Relaxed structures from a DFT study of Hf on In's site next to Mg on Zn's site in InGaZnO4 (P2/m); Ga and Zn ordered in rows, on the In site with 6 O at 2.17 to 2.23 Å

They can include metastable forms, forms that only their symmetry keeps from distorting, and reference structures, such as a clean host or a free molecule. Many lattices were held, and may come from another functional. Learned potentials proposed many of the starting structures, and made any amorphous part.

A supercell with the defect (24 Ga, 1 Hf, 23 In, 1 Mg, 96 O and 23 Zn atoms, charge +1), relaxed in r2SCAN:
168
Lattice="-6.6269 -7.6318 8.5523 -6.6422 7.5823 -8.6074 -3.3892 -9.5682 -8.6349" pbc="T T T"
O -9.958 -1.954 -14.93
O -13.333 -5.786 -12.829
O -6.702 -5.769 -12.804
O -8.33 -2.931 -12.815
O -9.985 -0.055 -12.838
O -10.004 -5.755 -12.685
O -11.652 -2.941 -12.734
O -8.32 2.795 -12.661
In -9.986 -1.981 -11.781
In -11.675 -4.825 -11.669
In -8.358 -4.818 -11.666
In -6.688 -1.962 -11.652
In -8.346 0.883 -11.647
O -11.699 -6.749 -10.68
O -6.714 -3.878 -10.651
O -8.397 -1.042 -10.65
O -8.363 -6.724 -10.555
O -10.018 -3.825 -10.535
Ga -14.999 -6.763 -8.653
Zn -11.69 -6.748 -8.694
Zn -5.045 -6.717 -8.675
Zn -6.694 -3.859 -8.671
Zn -8.338 -0.996 -8.678
Ga -6.725 -9.583 -8.608
Ga -8.379 -6.725 -8.613
Ga -10.03 -3.871 -8.595
Ga -5.023 -0.999 -8.581
Ga -6.669 1.862 -8.57
Ga -8.326 4.705 -8.575
O -13.392 -7.764 -8.527
O -6.759 -7.697 -8.406
O -8.412 -4.836 -8.416
O -6.685 3.752 -8.443
O -9.982 -7.657 -8.318
O -11.632 -4.804 -8.317
O -4.983 -4.778 -8.29
O -10.115 -1.945 -8.274
O -6.639 -1.919 -8.292
O -8.28 0.935 -8.292
O -13.365 -9.622 -6.509
O -6.735 -9.611 -6.478
O -15.005 -6.778 -6.537
O -8.396 -6.742 -6.472
O -10.042 -3.892 -6.451
O -8.333 4.693 -6.472
O -9.974 -9.561 -6.389
O -11.624 -6.708 -6.366
O -4.96 -6.676 -6.353
O -3.389 -3.866 -6.441
O -13.265 -3.849 -6.372
O -5.041 -1.011 -6.439
O -6.693 1.866 -6.441
O -6.628 -3.817 -6.348
O -8.269 -0.959 -6.338
O -9.908 1.891 -6.341
O -4.929 4.766 -6.31
Ga -14.964 -10.551 -6.222
Ga -8.355 -10.529 -6.189
Ga -9.998 -7.674 -6.169
Ga -3.346 -7.658 -6.18
Ga -11.646 -4.823 -6.159
Ga -5.004 -4.784 -6.161
Zn -11.683 -10.535 -6.091
Zn -5.019 -10.52 -6.112
Zn -13.322 -7.711 -6.09
Zn -6.682 -7.663 -6.113
Zn -8.333 -4.816 -6.066
Mg -9.961 -1.958 -6.144
Ga -6.651 -1.928 -6.138
Ga -8.289 0.925 -6.133
Zn -4.987 0.93 -6.055
Zn -3.347 -1.936 -6.032
Zn -6.625 3.799 -6.033
O -11.696 -1.054 -5.833
O -8.364 -10.531 -4.245
O -9.991 -7.682 -4.224
O -11.653 -4.813 -4.21
O -5.011 -4.781 -4.218
O -6.66 -1.939 -4.197
O -8.309 0.917 -4.188
O -10.002 -13.378 -4.128
O -11.642 -10.525 -4.115
O -13.301 -7.68 -4.109
O -6.668 -7.645 -4.13
O -8.296 -4.809 -4.086
O -9.908 -1.962 -4.135
O -3.324 -1.914 -4.057
O -4.967 0.945 -4.073
O -11.591 0.962 -4.102
Hf -11.646 -1.024 -3.504
In -6.697 -9.577 -3.173
In -5.01 -6.686 -3.163
In -11.67 -12.442 -3.112
In -8.352 -12.427 -3.107
In -9.999 -9.58 -3.088
In -11.647 -6.734 -3.107
In -8.325 -6.724 -3.077
In -9.969 -3.875 -3.078
In -6.659 -3.85 -3.073
In -3.352 -3.839 -3.057
In -8.299 -0.993 -3.057
In -5 -0.976 -3.064
In -9.948 1.88 -3.05
In -6.636 1.885 -3.059
In -3.327 1.897 -3.055
In -13.316 -3.901 -3.048
In -1.706 -0.969 -2.995
O -11.649 -2.775 -2.203
O -11.698 -14.37 -2.104
O -6.712 -11.448 -2.072
O -8.323 -8.648 -2.072
O -5.007 -8.608 -2.061
O -10.008 -5.783 -2.079
O -3.4 -5.772 -2.05
O -5.024 -2.899 -2.057
O -10.091 -0.121 -2.074
O -6.667 -0.033 -2.052
O -8.363 -14.329 -1.991
O -10.001 -11.485 -1.981
O -11.648 -8.63 -1.972
O -13.294 -5.792 -1.966
O -8.317 -2.909 -1.967
O -6.632 -5.78 -1.947
O -1.701 -2.886 -1.909
O -3.335 -0.003 -1.917
Ga -5.003 -8.597 -0.22
Zn -11.623 -2.882 -0.197
Zn -6.683 -11.45 -0.09
Zn -8.31 -8.623 -0.085
Zn -9.98 -5.76 -0.092
Zn -3.341 -5.733 -0.074
Zn -5.001 -2.882 -0.078
Ga -9.997 -0.069 -0.108
Zn -6.656 -0.026 -0.066
Ga -10.001 -11.486 -0.04
Ga -6.674 -5.763 -0.01
Ga -8.331 -2.902 -0.018
O -8.38 -1.01 0.11
O -9.964 -15.297 0.223
O -8.383 -12.453 0.152
O -10.025 -9.601 0.159
O -11.684 -6.747 0.178
O -6.709 -3.878 0.177
O -9.949 -3.817 0.248
O -1.696 -0.975 0.177
O -5.05 -6.794 0.275
O -8.275 -6.687 0.283
O -3.298 -3.805 0.317
O -11.581 -0.979 0.293
O -4.943 -0.948 0.312
O -6.522 -9.474 0.388
O -6.694 -5.756 2.132
O -8.346 -2.896 2.107
O -8.265 -8.575 2.232
O -9.901 -5.708 2.234
O -4.926 -2.846 2.262
Ga -6.665 -9.553 2.445
Ga -8.296 -6.687 2.447
Ga -9.948 -3.824 2.44
Zn -8.326 -12.432 2.519
Zn -4.982 -6.654 2.475
Zn -6.643 -3.816 2.527
Ga -3.305 -3.805 2.469
O -6.737 -9.602 4.424
O -8.288 -6.704 4.393
In -6.639 -5.716 5.532
O -6.531 -7.725 6.406
Zn -6.605 -7.65 8.402
